Relaxed surfaces of Ca2MnAl3 (P63/mmc)

Miller indices refer to the conventional cell with roughly a = 5.7 Å, c = 17.8 Å. A slab's termination, or an adsorbate's site, needn't be the most stable one. Unless it was free, the lattice is the bulk crystal's, which may come from another functional.

A (10-10) slab (36 Al, 24 Ca and 12 Mn atoms), relaxed in r2SCAN:
72
Lattice="5.7168 0 0 0 17.7707 0 0 0 29.8727" pbc="T T F"
Ca 0 7.244 7.532
Ca 0 1.662 7.705
Al 2.858 8.681 7.693
Al 1.48 4.408 8.52
Al 4.237 4.408 8.52
Ca 2.858 11.589 8.855
Ca 2.858 15.158 9.005
Al 0 13.384 9.136
Mn 2.858 6.594 9.232
Mn 2.858 2.21 9.272
Al 1.416 8.839 9.97
Al 4.301 8.839 9.97
Al 1.444 0.054 10.053
Al 4.273 0.054 10.053
Mn 0 11.074 10.7
Mn 0 15.64 10.732
Ca 0 2.77 10.929
Al 2.858 4.44 10.916
Ca 0 6.099 10.875
Al 1.419 13.346 11.446
Al 4.298 13.346 11.446
Al 0 8.866 12.414
Ca 2.858 10.593 12.354
Ca 2.858 16.077 12.407
Al 0 0.024 12.498
Ca 2.858 7.182 12.518
Ca 2.858 1.713 12.588
Al 1.401 4.448 13.403
Al 4.316 4.448 13.403
Ca 0 11.675 14.003
Al 2.858 13.334 14.046
Ca 0 14.997 14.042
Mn 0 2.206 14.209
Mn 0 6.696 14.158
Al 1.431 8.895 14.915
Al 4.286 8.895 14.915
Al 1.428 0.009 14.958
Al 4.289 0.009 14.958
Mn 2.858 11.091 15.664
Mn 2.858 15.581 15.715
Al 0 4.449 15.827
Ca 2.858 6.112 15.831
Ca 2.858 2.79 15.87
Al 1.458 13.334 16.47
Al 4.259 13.334 16.47
Ca 0 10.598 17.285
Al 2.858 8.91 17.374
Ca 0 16.067 17.354
Ca 0 1.708 17.518
Ca 0 7.192 17.465
Al 2.858 17.751 17.459
Al 1.439 4.461 18.427
Al 4.277 4.461 18.427
Ca 2.858 11.655 18.944
Al 0 13.326 18.956
Ca 2.858 14.984 18.998
Mn 2.858 6.754 19.141
Mn 2.858 2.188 19.172
Al 1.415 8.939 19.82
Al 4.302 8.939 19.82
Al 1.442 17.725 19.902
Al 4.275 17.725 19.902
Mn 0 11.096 20.601
Mn 0 15.479 20.64
Al 2.858 4.498 20.737
Ca 0 6.272 20.866
Ca 0 2.704 21.017
Al 1.378 13.293 21.353
Al 4.339 13.293 21.353
Ca 2.858 10.547 22.168
Al 0 17.567 22.179
Ca 2.858 16.129 22.34

A (10-10) slab (36 Al, 24 Ca and 12 Mn atoms, net moment 2.6 μB), relaxed in r2SCAN with the first 24 atoms held:
72
Lattice="5.7168 0 0 0 17.7707 0 0 0 29.031" pbc="T T F"
Al 0 0 12.461
Ca 2.858 1.698 12.461
Ca 2.858 7.187 12.461
Al 0 8.885 12.461
Ca 2.858 10.583 12.461
Ca 2.858 16.073 12.461
Al 1.401 4.443 13.303
Al 4.316 4.443 13.303
Mn 0 2.191 14.111
Mn 0 6.695 14.111
Ca 0 11.664 14.111
Al 2.858 13.328 14.144
Ca 0 14.992 14.111
Al 1.429 0 14.936
Al 4.288 0 14.936
Al 1.429 8.885 14.936
Al 4.288 8.885 14.936
Al 0 4.443 15.728
Ca 2.858 2.779 15.761
Ca 2.858 6.106 15.761
Mn 2.858 11.076 15.761
Mn 2.858 15.58 15.761
Al 1.458 13.328 16.57
Al 4.259 13.328 16.57
Ca 0 1.81 7.46
Ca 0 7.075 7.46
Ca 0 10.631 7.464
Ca 0 16.025 7.464
Al 2.858 0.004 7.562
Al 2.858 8.881 7.562
Al 1.493 4.443 8.474
Al 4.224 4.443 8.474
Mn 2.858 2.226 9.126
Mn 2.858 6.659 9.126
Ca 2.858 11.656 9.201
Al 0 13.328 9.194
Ca 2.858 15 9.201
Al 1.417 0.023 9.909
Al 4.299 0.023 9.909
Al 1.417 8.863 9.909
Al 4.299 8.863 9.909
Ca 0 2.756 10.83
Al 2.858 4.443 10.825
Ca 0 6.13 10.83
Mn 0 11.05 10.798
Mn 0 15.606 10.798
Al 1.398 13.328 11.586
Al 4.319 13.328 11.586
Ca 0 1.731 17.427
Ca 0 7.155 17.427
Al 2.858 8.896 17.394
Ca 0 10.583 17.369
Ca 0 16.073 17.369
Al 2.858 17.76 17.394
Al 1.446 4.443 18.345
Al 4.27 4.443 18.345
Al 0 13.328 18.994
Mn 2.858 2.175 19.106
Mn 2.858 6.711 19.106
Ca 2.858 11.627 19.154
Ca 2.858 15.029 19.154
Al 1.436 0.004 19.835
Al 4.281 0.004 19.835
Al 1.436 8.882 19.835
Al 4.281 8.882 19.835
Mn 0 11.065 20.602
Mn 0 15.591 20.602
Al 2.858 4.443 20.667
Ca 0 2.674 20.844
Ca 0 6.211 20.844
Al 1.345 13.328 21.39
Al 4.372 13.328 21.39

A (10-11) slab (36 Al, 24 Ca and 12 Mn atoms), relaxed in r2SCAN with the first 31 atoms held:
72
Lattice="5.7168 0 0 2.8584 18.4474 0 0 0 28.9475" pbc="T T F"
Al 5.717 2.074 11.899
Ca 2.858 14.154 11.873
Al 1.429 6.566 12.328
Al 4.288 6.566 12.328
Ca 5.717 9.465 12.279
Al 5.717 15.79 12.328
Ca 2.858 3.668 12.377
Al 2.858 11.059 12.758
Ca 2.858 17.426 12.784
Ca 5.717 12.67 13.172
Mn 2.858 8.455 13.711
Al 1.458 1.396 14.331
Al 4.259 1.396 14.331
Ca 5.717 4.266 14.257
Mn 5.717 17.457 14.506
Al 2.858 5.902 14.713
Al 4.288 15.126 14.713
Al 7.146 15.126 14.713
Mn 2.858 12.794 14.92
Al 4.259 10.408 15.094
Al 7.175 10.408 15.094
Ca 5.717 7.538 15.169
Mn 2.858 3.349 15.715
Ca 2.858 17.581 16.254
Ca 5.717 12.826 16.642
Al 2.858 0.745 16.668
Ca 2.858 8.136 17.049
Ca 5.717 2.339 17.147
Al 1.429 5.238 17.098
Al 4.288 5.238 17.098
Al 2.858 14.461 17.098
Ca 2.858 10.663 7.38
Ca 5.717 4.839 7.606
Al 1.407 7.803 7.689
Al 4.31 7.803 7.689
Al 2.858 17.2 7.77
Ca 2.858 0.191 7.949
Al 5.717 12.346 8.003
Ca 2.858 14.112 8.205
Mn 5.717 9.774 8.905
Al 1.414 2.668 9.592
Al 4.303 2.668 9.592
Ca 2.858 5.529 9.551
Mn 5.717 0.373 9.782
Al 5.717 7.128 9.949
Al 4.301 16.471 9.943
Al 7.132 16.471 9.943
Mn 5.717 14.14 10.113
Al 4.297 11.757 10.239
Al 7.137 11.757 10.239
Ca 2.858 8.868 10.389
Mn 5.717 4.635 10.931
Ca 2.858 0.453 11.493
Al 5.717 9.73 17.48
Ca 5.717 16.071 17.571
Ca 2.858 11.4 17.929
Mn 5.717 7.151 18.533
Al 1.428 0.03 19.033
Al 4.289 0.03 19.033
Ca 2.858 2.905 19.098
Mn 2.858 16.094 19.308
Al 5.717 4.607 19.475
Al 4.318 13.829 19.513
Al 7.116 13.829 19.513
Mn 5.717 11.497 19.651
Al 4.345 9.173 19.784
Al 7.089 9.173 19.784
Ca 2.858 6.326 20.031
Mn 5.717 1.988 20.293
Ca 5.717 16.43 21.083
Al 2.858 17.991 21.246
Ca 2.858 11.599 21.309

A (20-21) slab (60 Al, 40 Ca and 20 Mn atoms, net moment 4.2 μB), relaxed in r2SCAN with the first 51 atoms held:
120
Lattice="5.7168 0 0 2.8584 35.8845 0 0 0 29.1729" pbc="T T F"
Ca 5.717 23.193 11.856
Mn 5.717 1.259 12.133
Ca 2.858 15.236 12.414
Mn 5.717 28.115 12.541
Al 5.717 16.918 12.648
Al 4.288 34.86 12.648
Al 7.146 34.86 12.648
Mn 5.717 5.72 12.754
Ca 2.858 18.599 12.882
Mn 5.717 32.576 13.163
Ca 5.717 10.642 13.44
Ca 2.858 24.036 13.639
Al 2.858 12.285 13.702
Al 4.316 30.234 13.653
Al 7.117 30.234 13.653
Ca 2.858 1.614 13.849
Al 1.429 7.776 13.874
Al 4.288 7.776 13.874
Ca 5.717 13.937 13.899
Al 5.717 25.718 13.874
Al 5.717 3.266 14.045
Al 4.316 21.202 14.094
Al 7.117 21.202 14.094
Ca 2.858 27.4 14.108
Ca 2.858 4.909 14.308
Mn 5.717 18.86 14.585
Ca 2.858 32.837 14.865
Mn 2.858 9.832 14.993
Al 1.429 16.576 15.1
Al 4.288 16.576 15.1
Al 5.717 34.518 15.1
Mn 5.717 23.321 15.206
Ca 5.717 0.316 15.334
Mn 2.858 14.293 15.615
Ca 5.717 28.243 15.892
Ca 5.717 5.752 16.091
Al 1.458 11.951 16.105
Al 4.259 11.951 16.105
Al 2.858 29.886 16.154
Al 2.858 7.434 16.325
Ca 2.858 19.215 16.3
Al 4.288 25.376 16.325
Al 7.146 25.376 16.325
Ca 5.717 31.538 16.351
Al 1.458 2.918 16.546
Al 4.259 2.918 16.546
Al 5.717 20.867 16.497
Ca 5.717 9.116 16.56
Ca 2.858 22.51 16.759
Mn 2.858 0.576 17.036
Ca 5.717 14.553 17.317
Ca 5.717 15.799 7.532
Al 2.858 17.453 7.808
Ca 5.717 19.328 7.936
Ca 5.717 24.6 8.665
Al 5.717 12.889 8.971
Ca 2.858 14.301 8.987
Al 2.858 26.382 9.033
Ca 5.717 28.131 9.174
Al 4.225 21.826 9.292
Al 7.209 21.826 9.292
Mn 2.858 19.521 9.632
Ca 5.717 33.461 9.948
Al 1.425 17.224 10.127
Al 4.291 17.224 10.127
Mn 5.717 10.58 10.264
Mn 2.858 23.949 10.252
Al 2.858 35.173 10.296
Ca 2.858 1.09 10.415
Mn 5.717 14.985 10.746
Ca 2.858 28.904 11.043
Ca 2.858 6.334 11.114
Al 1.407 12.674 11.271
Al 4.31 12.674 11.271
Al 5.717 30.559 11.263
Al 5.717 8.094 11.427
Ca 5.717 19.843 11.398
Al 4.303 26.037 11.35
Al 7.131 26.037 11.35
Ca 2.858 32.202 11.507
Ca 2.858 9.827 11.583
Al 2.858 21.525 11.63
Al 1.365 3.583 11.733
Al 4.352 3.583 11.733
Mn 2.858 27.454 17.437
Al 2.858 16.228 17.538
Al 4.287 34.175 17.517
Al 7.146 34.175 17.517
Mn 2.858 5.052 17.671
Ca 5.717 17.949 17.808
Mn 2.858 31.911 17.969
Ca 2.858 9.904 18.443
Al 5.717 11.617 18.516
Al 4.265 29.596 18.524
Al 7.168 29.596 18.524
Ca 5.717 23.35 18.556
Al 1.425 7.085 18.743
Al 4.292 7.085 18.743
Ca 5.717 0.82 18.832
Al 2.858 25.125 18.761
Al 2.858 2.595 18.876
Ca 2.858 13.279 18.913
Ca 5.717 26.76 18.934
Al 4.275 20.518 19.088
Al 7.159 20.518 19.088
Ca 5.717 4.302 19.324
Mn 2.858 18.162 19.538
Mn 5.717 9.145 19.803
Al 1.436 15.916 19.962
Al 4.281 15.916 19.962
Mn 2.858 22.64 20.152
Mn 5.717 13.64 20.429
Ca 2.858 27.695 20.769
Al 1.344 11.286 20.889
Al 4.372 11.286 20.889
Al 4.261 24.757 21.093
Al 7.173 24.757 21.093
Ca 5.717 18.433 21.321
Al 2.858 20.199 21.392
Ca 5.717 21.957 21.784

A (11-24) slab (60 Al, 40 Ca and 20 Mn atoms), relaxed in r2SCAN with the first 36 atoms held:
120
Lattice="9.9018 0 0 0 21.1311 0 0 0 27.0392" pbc="T T F"
Ca 4.951 4.498 11.399
Ca 3.301 9.809 11.418
Ca 4.951 15.063 11.399
Ca 6.601 20.375 11.418
Al 1.683 0.643 12.318
Al 0 5.926 12.318
Al 8.218 11.208 12.318
Al 0 16.491 12.318
Ca 6.601 2.042 13.218
Ca 4.951 7.354 13.236
Ca 3.301 12.608 13.218
Ca 4.951 17.919 13.236
Mn 3.301 2.537 13.536
Al 2.475 5.152 13.52
Al 7.426 5.152 13.52
Mn 1.65 7.768 13.503
Al 0.842 10.42 13.544
Al 5.793 10.451 13.495
Mn 6.601 13.102 13.536
Al 2.475 15.718 13.52
Al 7.426 15.718 13.52
Mn 8.251 18.334 13.503
Al 4.109 21.016 13.495
Al 9.06 20.985 13.544
Ca 0 2.951 13.803
Ca 8.251 8.263 13.821
Ca 0 13.517 13.803
Ca 1.65 18.828 13.821
Al 4.951 4.379 14.721
Al 3.268 9.662 14.721
Al 4.951 14.945 14.721
Al 6.634 20.227 14.721
Ca 1.65 0.495 15.622
Ca 0 5.807 15.64
Ca 8.251 11.061 15.622
Ca 0 16.373 15.64
Al 0.111 8.936 7.803
Al 9.791 19.501 7.803
Ca 6.522 5.013 8.281
Ca 4.92 10.369 8.308
Ca 3.38 15.578 8.281
Ca 4.982 20.934 8.307
Ca 1.549 0.855 8.741
Al 2.466 8.182 8.749
Ca 8.354 11.422 8.74
Al 7.437 18.748 8.749
Mn 8.246 0.26 8.806
Al 4.09 2.934 8.784
Al 8.944 2.863 8.801
Al 7.574 8.243 8.764
Mn 1.656 10.826 8.806
Al 0.959 13.428 8.801
Al 5.812 13.5 8.784
Al 2.329 18.808 8.765
Mn 3.397 5.609 8.925
Ca 0.097 5.93 8.862
Mn 6.505 16.175 8.924
Ca 9.805 16.496 8.862
Al 5.035 7.491 9.826
Al 4.867 18.057 9.826
Al 6.577 2.168 9.873
Al 3.326 12.734 9.873
Ca 1.637 3.544 10.841
Ca 8.265 14.11 10.841
Ca 9.889 8.887 10.921
Ca 0.013 19.452 10.921
Al 7.462 6.684 11.025
Al 2.44 17.25 11.025
Al 4.071 1.382 11.075
Al 9.058 1.459 11.124
Mn 8.234 4.091 11.137
Al 2.438 6.7 11.147
Mn 6.61 9.329 11.066
Al 5.831 11.948 11.075
Al 0.844 12.024 11.124
Mn 1.667 14.656 11.137
Al 7.464 17.266 11.147
Mn 3.292 19.895 11.065
Mn 8.263 0.991 15.948
Al 2.519 3.576 15.895
Mn 6.623 6.214 15.946
Al 5.76 8.864 15.938
Mn 1.639 11.556 15.948
Al 7.383 14.142 15.895
Mn 3.279 16.78 15.946
Al 4.142 19.429 15.938
Al 7.443 3.62 15.979
Al 0.88 8.934 15.954
Al 2.459 14.185 15.979
Al 9.021 19.5 15.954
Ca 3.335 6.738 16.136
Ca 6.567 17.303 16.136
Ca 4.968 1.449 16.17
Ca 4.934 12.014 16.17
Al 0.011 2.861 17.185
Al 8.277 8.112 17.214
Al 9.891 13.426 17.185
Al 1.625 18.678 17.214
Al 2.45 2.088 18.246
Mn 1.735 4.692 18.218
Ca 3.384 9.635 18.166
Mn 6.686 10.027 18.174
Al 7.452 12.653 18.246
Mn 8.167 15.257 18.219
Ca 6.518 20.201 18.166
Mn 3.216 20.592 18.174
Al 7.495 2.163 18.257
Ca 4.927 4.192 18.254
Al 0.926 7.358 18.256
Al 5.741 7.399 18.27
Al 2.407 12.729 18.257
Ca 4.975 14.757 18.255
Al 8.976 17.923 18.256
Al 4.161 17.965 18.27
Ca 9.864 10.536 18.72
Ca 0.038 21.101 18.72
Ca 8.365 5.283 18.779
Ca 1.537 15.849 18.779
Al 3.241 6.627 19.232
Al 6.661 17.192 19.232

A (21-30) slab (72 Al, 48 Ca and 24 Mn atoms, net moment 0.2 μB), relaxed in r2SCAN with the first 58 atoms held:
144
Lattice="15.1252 0 0 0 17.7707 0 0 0 27.4451" pbc="T T F"
Al 2.668 13.328 11.533
Al 10.274 13.328 11.571
Al 11.884 0 11.851
Ca 4.321 1.698 11.851
Ca 4.321 7.187 11.851
Al 11.884 8.885 11.851
Ca 4.321 10.583 11.851
Ca 4.321 16.073 11.851
Al 13.494 4.443 12.132
Al 5.975 4.443 12.169
Mn 7.563 2.191 12.475
Mn 7.563 6.695 12.475
Ca 7.563 11.664 12.475
Al 0.022 13.328 12.45
Ca 7.563 14.992 12.475
Al 1.621 0 12.787
Al 9.183 0 12.787
Al 1.621 8.885 12.787
Al 9.183 8.885 12.787
Ca 10.804 2.779 13.099
Al 3.219 4.443 13.124
Ca 10.804 6.106 13.099
Mn 10.804 11.076 13.099
Mn 10.804 15.58 13.099
Al 4.873 13.328 13.442
Al 12.392 13.328 13.404
Al 6.482 0 13.723
Ca 14.045 1.698 13.723
Ca 14.045 7.187 13.723
Al 6.482 8.885 13.723
Ca 14.045 10.583 13.723
Ca 14.045 16.073 13.723
Al 0.573 4.443 14.041
Al 8.092 4.443 14.003
Mn 2.161 2.191 14.346
Mn 2.161 6.695 14.346
Ca 2.161 11.664 14.346
Al 9.745 13.328 14.321
Ca 2.161 14.992 14.346
Al 3.781 0 14.658
Al 11.344 0 14.658
Al 3.781 8.885 14.658
Al 11.344 8.885 14.658
Ca 5.402 2.779 14.97
Al 12.943 4.443 14.995
Ca 5.402 6.106 14.97
Mn 5.402 11.076 14.97
Mn 5.402 15.58 14.97
Al 6.99 13.328 15.276
Al 14.596 13.328 15.313
Al 1.08 0 15.594
Ca 8.643 1.698 15.594
Ca 8.643 7.187 15.594
Al 1.08 8.885 15.594
Ca 8.643 10.583 15.594
Ca 8.643 16.073 15.594
Al 2.69 4.443 15.874
Al 10.296 4.443 15.912
Al 4.122 4.443 7.691
Al 5.745 13.328 8.066
Ca 15.043 1.61 8.198
Ca 15.043 7.276 8.198
Al 7.388 9.001 8.325
Al 7.388 17.655 8.325
Al 1.629 4.443 8.565
Ca 3.142 11.553 8.623
Ca 3.142 15.103 8.623
Mn 3.191 2.206 8.851
Mn 3.191 6.68 8.851
Al 4.811 8.889 9.115
Al 4.811 17.767 9.115
Al 12.403 0.048 9.221
Ca 6.387 2.737 9.176
Ca 6.387 6.148 9.176
Al 12.403 8.837 9.221
Mn 6.361 11.114 9.443
Mn 6.361 15.542 9.443
Al 14.049 4.443 9.472
Ca 9.77 1.754 9.821
Ca 9.77 7.132 9.821
Ca 9.676 10.682 9.796
Al 0.652 13.328 9.768
Al 7.831 13.328 9.761
Ca 9.676 15.974 9.796
Al 2.171 0.011 9.983
Al 2.171 8.875 9.983
Al 3.749 4.443 10.357
Al 11.452 4.443 10.393
Ca 13.087 11.629 10.478
Ca 13.087 15.027 10.478
Mn 12.974 2.229 10.599
Mn 12.974 6.657 10.599
Al 5.305 13.328 10.694
Al 14.576 0.026 10.919
Al 14.576 8.859 10.919
Al 7.031 0.023 10.981
Al 7.031 8.862 10.981
Al 8.575 4.443 11.163
Mn 1.09 11.047 11.231
Mn 1.09 15.609 11.231
Ca 1.07 2.758 11.265
Ca 1.07 6.127 11.265
Mn 11.88 2.166 16.213
Mn 11.88 6.72 16.213
Ca 11.894 11.646 16.181
Ca 11.894 15.01 16.181
Al 4.391 13.328 16.281
Al 13.523 8.909 16.536
Al 13.523 17.747 16.536
Al 5.923 8.909 16.601
Al 5.923 17.747 16.601
Al 7.658 4.443 16.775
Mn 15.111 11.117 16.84
Mn 15.111 15.539 16.84
Ca 14.998 2.74 16.976
Ca 14.998 6.145 16.976
Al 1.503 13.328 17.047
Al 9.218 13.328 17.082
Al 10.828 8.898 17.435
Al 10.828 17.758 17.435
Ca 3.134 10.656 17.491
Ca 3.134 16 17.491
Ca 3.281 1.789 17.583
Ca 3.281 7.096 17.583
Al 5.126 4.443 17.72
Al 12.313 4.443 17.682
Mn 6.625 2.201 18.017
Mn 6.625 6.685 18.017
Al 14.033 13.328 17.972
Al 0.591 8.941 18.237
Ca 6.615 11.599 18.23
Ca 6.615 15.057 18.23
Al 0.591 17.715 18.237
Al 8.195 0.003 18.298
Al 8.195 8.882 18.298
Mn 9.772 11.083 18.597
Mn 9.772 15.573 18.597
Ca 9.835 2.656 18.837
Ca 9.835 6.229 18.837
Al 11.315 13.328 18.885
Ca 13.059 10.5 19.245
Ca 13.059 16.156 19.245
Al 7.222 4.443 19.402
Al 8.795 13.328 19.743

A (30-34) slab (84 Al, 56 Ca and 28 Mn atoms, net moment 0.1 μB), relaxed in r2SCAN with the first 72 atoms held:
168
Lattice="5.7168 0 0 0 56.8713 0 0 0 28.3328" pbc="T T F"
Ca 2.858 2.851 12.151
Ca 0 26.579 12.163
Ca 2.858 50.244 12.151
Ca 0 55.015 12.163
Al 1.429 5.743 12.345
Al 4.288 5.743 12.345
Al 1.458 29.445 12.33
Al 4.259 29.445 12.33
Al 1.429 34.179 12.345
Al 4.288 34.179 12.345
Mn 0 36.52 12.335
Mn 0 45.998 12.335
Mn 2.858 22.359 12.356
Mn 2.858 31.838 12.356
Al 1.401 38.912 12.361
Al 4.316 38.912 12.361
Ca 0 8.636 12.539
Ca 2.858 13.343 12.527
Ca 0 18.114 12.539
Ca 2.858 41.778 12.527
Al 2.858 10.184 13.15
Al 0 14.934 13.119
Al 2.858 19.685 13.088
Al 0 43.37 13.119
Ca 0 11.755 13.698
Ca 2.858 16.526 13.71
Ca 0 21.233 13.698
Ca 2.858 44.962 13.71
Al 1.458 0.424 13.908
Al 4.259 0.424 13.908
Mn 2.858 7.51 13.882
Al 1.429 24.126 13.892
Al 4.288 24.126 13.892
Mn 0 40.742 13.903
Al 1.401 47.828 13.877
Al 4.316 47.828 13.877
Mn 0 50.22 13.903
Al 1.429 52.561 13.892
Al 4.288 52.561 13.892
Mn 2.858 54.902 13.882
Ca 0 3.289 14.074
Ca 2.858 27.018 14.086
Ca 0 31.725 14.074
Ca 2.858 36.497 14.086
Al 0 38.068 14.635
Al 2.858 4.881 14.666
Al 0 28.566 14.697
Al 2.858 33.317 14.666
Ca 2.858 30.137 15.245
Ca 2.858 39.616 15.245
Ca 0 6.473 15.257
Ca 0 34.909 15.257
Mn 2.858 2.253 15.45
Al 1.458 9.339 15.424
Al 4.259 9.339 15.424
Mn 2.858 11.732 15.45
Al 1.429 14.072 15.439
Al 4.288 14.072 15.439
Mn 0 16.413 15.429
Mn 0 25.892 15.429
Al 1.429 42.508 15.439
Al 4.288 42.508 15.439
Al 1.401 18.806 15.455
Al 4.316 18.806 15.455
Ca 2.858 21.672 15.621
Ca 0 45.401 15.633
Ca 2.858 50.108 15.621
Ca 0 54.879 15.633
Al 0 23.264 16.213
Al 2.858 46.949 16.244
Al 0 51.699 16.213
Al 2.858 56.45 16.182
Ca 0 4.491 7.512
Ca 2.858 10.293 7.728
Al 1.407 7.426 7.802
Al 4.309 7.426 7.802
Ca 0 15.061 7.831
Al 0 11.931 8.502
Al 2.858 16.658 8.529
Ca 0 18.43 9.022
Ca 2.858 22.812 9.031
Ca 2.858 13.471 9.09
Mn 0 9.277 9.191
Al 1.429 2.233 9.349
Al 4.287 2.233 9.349
Ca 0 28.632 9.286
Al 1.437 25.774 9.36
Al 4.28 25.774 9.36
Ca 2.858 33.392 9.424
Ca 2.858 5.051 9.501
Al 0 6.562 10.009
Al 2.858 30.265 10.083
Al 0 34.988 10.114
Ca 2.858 8.236 10.602
Ca 2.858 36.754 10.586
Ca 0 41.226 10.565
Al 1.405 11.091 10.718
Al 4.312 11.091 10.718
Al 1.414 15.863 10.732
Al 4.303 15.863 10.732
Ca 0 31.803 10.66
Mn 0 4.013 10.808
Mn 0 13.5 10.806
Mn 2.858 18.203 10.768
Mn 2.858 27.625 10.759
Ca 2.858 47.034 10.846
Ca 2.858 56.54 10.813
Al 1.453 20.534 10.869
Al 4.264 20.534 10.869
Al 1.418 44.178 10.894
Al 4.299 44.178 10.894
Ca 0 51.779 10.925
Ca 0 23.35 11.029
Al 0 1.315 11.488
Al 2.858 24.915 11.544
Al 0 48.654 11.634
Al 2.858 53.394 11.615
Ca 0 1.132 16.783
Mn 0 20.632 16.849
Ca 2.858 53.293 16.805
Ca 2.858 24.942 16.916
Al 1.374 27.775 16.886
Al 4.342 27.775 16.886
Mn 0 30.152 16.902
Al 1.433 37.161 16.936
Al 4.283 37.161 16.936
Ca 0 48.567 16.931
Al 1.416 32.489 16.991
Al 4.301 32.489 16.991
Mn 2.858 34.765 16.983
Mn 2.858 44.258 17.019
Al 1.447 4.006 17.056
Al 4.27 4.006 17.056
Ca 2.858 6.903 17.188
Ca 0 11.662 17.159
Ca 0 40.017 17.234
Ca 2.858 16.65 17.309
Al 0 18.076 17.619
Al 0 8.48 17.719
Al 2.858 13.237 17.693
Al 2.858 41.659 17.763
Mn 2.858 39.002 18.349
Ca 2.858 10.074 18.432
Al 1.487 46.155 18.446
Al 4.23 46.155 18.446
Ca 0 14.923 18.521
Ca 0 43.324 18.464
Mn 2.858 48.541 18.475
Mn 0 53.157 18.525
Al 1.432 55.552 18.474
Al 4.284 55.552 18.474
Mn 0 5.765 18.57
Al 1.451 50.902 18.554
Al 4.266 50.902 18.554
Ca 2.858 1.525 18.793
Ca 0 34.933 18.813
Al 2.858 36.461 19.08
Al 0 3.172 19.335
Mn 0 0.518 19.901
Ca 2.858 4.852 20.034
Al 1.358 7.687 19.955
Al 4.358 7.687 19.955
Mn 0 10.021 19.985
Mn 2.858 14.49 19.992
Al 1.403 12.331 20.069
Al 4.313 12.331 20.069
Ca 2.858 53.334 20.353
Al 0 54.861 20.61
